Relaxed structures: Fm-3m Cu(100) on Pm-3m LaMg(100)

5 cells of Cu(100) on 2 of LaMg(100), with [031] along [011]; the film is strained by −0.7% and −0.7% in the plane and +1.0% along its normal. The learned potential PET-MAD placed the film on the substrate, for up to three pairs of terminations. DFT then relaxed up to 6 Å on each side of the interface, with the rest of the substrate held and the rest of the film rigid, and the same atoms of each slab alone.

The interface (Cu35La6Mg6), relaxed in r2SCAN+rVV10:
47
Lattice="3.9634 3.9634 0 -3.9634 3.9634 0 0 0 36" pbc="T T F"
Mg -1.98 5.938 6.521
Mg 1.984 5.938 6.521
La 0 3.959 8.496
La 0 7.923 8.496
Mg -1.979 1.979 10.48
Mg -1.979 5.942 10.48
La -3.961 3.961 12.441
La 0.003 3.96 12.441
Mg -1.978 5.942 14.323
Mg 1.983 5.943 14.353
La -3.96 3.963 16.398
La 0.003 3.957 16.398
Cu -1.978 2.014 18.559
Cu 0.411 1.277 18.885
Cu 1.246 3.592 18.895
Cu -1.238 4.407 18.887
Cu -0.404 6.719 18.898
Cu -0.42 2.819 20.611
Cu -2.779 3.576 20.612
Cu 2.79 4.422 20.614
Cu 0.426 5.176 20.614
Cu 1.984 2.015 20.685
Cu 0.394 1.223 22.42
Cu -1.978 2.016 22.416
Cu 1.193 3.608 22.42
Cu -1.185 4.388 22.42
Cu -0.386 6.772 22.419
Cu 1.986 2.016 24.221
Cu -0.392 2.809 24.221
Cu -2.77 3.601 24.221
Cu 2.778 4.394 24.221
Cu 0.4 5.187 24.221
Cu 0.401 1.224 25.992
Cu -1.978 2.016 25.992
Cu 1.193 3.602 25.992
Cu -1.185 4.395 25.992
Cu -0.392 6.773 25.992
Cu 1.984 2.014 27.784
Cu -0.394 2.807 27.784
Cu -2.772 3.599 27.784
Cu 2.777 4.392 27.784
Cu 0.399 5.185 27.784
Cu 0.4 1.22 29.519
Cu -1.978 2.013 29.519
Cu 1.192 3.598 29.519
Cu -1.186 4.391 29.519
Cu -0.393 6.769 29.519

The strained slab of Fm-3m Cu(100) alone (Cu35), relaxed in r2SCAN+rVV10:
35
Lattice="3.9634 3.9634 0 -3.9634 3.9634 0 0 0 24" pbc="T T F"
Cu 0.402 1.224 6.666
Cu -1.977 2.017 6.665
Cu 1.194 3.602 6.666
Cu -1.184 4.396 6.666
Cu -0.392 6.774 6.666
Cu 1.987 2.017 8.412
Cu -0.392 2.81 8.41
Cu -2.77 3.602 8.41
Cu 2.779 4.396 8.41
Cu 0.401 5.188 8.41
Cu 0.401 1.225 10.207
Cu -1.977 2.018 10.207
Cu 1.194 3.603 10.207
Cu -1.184 4.396 10.207
Cu -0.391 6.774 10.207
Cu 1.987 2.018 12.001
Cu -0.391 2.81 12.001
Cu -2.769 3.603 12.001
Cu 2.78 4.396 12.001
Cu 0.402 5.189 12.001
Cu 0.402 1.226 13.772
Cu -1.976 2.018 13.772
Cu 1.194 3.604 13.772
Cu -1.184 4.396 13.772
Cu -0.391 6.774 13.772
Cu 1.985 2.016 15.564
Cu -0.393 2.808 15.564
Cu -2.771 3.601 15.564
Cu 2.778 4.394 15.564
Cu 0.4 5.186 15.564
Cu 0.401 1.222 17.299
Cu -1.977 2.015 17.299
Cu 1.194 3.6 17.299
Cu -1.184 4.393 17.299
Cu -0.392 6.771 17.299

The interface (Cu35La6Mg6), relaxed in r2SCAN+rVV10:
47
Lattice="3.9634 3.9634 0 -3.9634 3.9634 0 0 0 34.56" pbc="T T F"
La -0.004 3.962 6.525
La 3.96 3.962 6.525
Mg 1.98 1.981 8.37
Mg 1.98 5.944 8.37
La -0.005 3.964 10.338
La 3.959 3.964 10.338
Mg 1.712 1.838 12.403
Mg -1.73 2.128 12.402
La 0.199 4.373 14.286
La -0.223 7.521 14.286
Mg 1.457 1.658 15.627
Mg -1.485 2.311 15.627
Cu -0.423 0.788 17.439
Cu 0.387 3.18 17.439
Cu -2 3.966 17.499
Cu 1.089 5.498 17.494
Cu -1.126 6.398 17.498
Cu 1.169 1.601 19.252
Cu -1.207 2.367 19.252
Cu 1.963 3.966 19.261
Cu -0.429 4.745 19.278
Cu 0.392 7.15 19.279
Cu -0.414 0.798 21.054
Cu 0.376 3.17 21.054
Cu -2.001 3.966 21.06
Cu 1.17 5.55 21.05
Cu -1.208 6.346 21.05
Cu 1.17 1.588 22.852
Cu -1.208 2.381 22.852
Cu 1.963 3.966 22.852
Cu -0.415 4.759 22.852
Cu 0.378 7.137 22.852
Cu -0.415 0.796 24.623
Cu 0.378 3.174 24.623
Cu -2 3.966 24.623
Cu 1.171 5.552 24.623
Cu -1.207 6.344 24.623
Cu 1.169 1.586 26.415
Cu -1.209 2.378 26.415
Cu 1.962 3.964 26.415
Cu -0.417 4.757 26.415
Cu 0.376 7.135 26.415
Cu -0.416 0.792 28.15
Cu 0.377 3.17 28.15
Cu -2.001 3.963 28.15
Cu 1.17 5.548 28.15
Cu -1.208 6.341 28.15
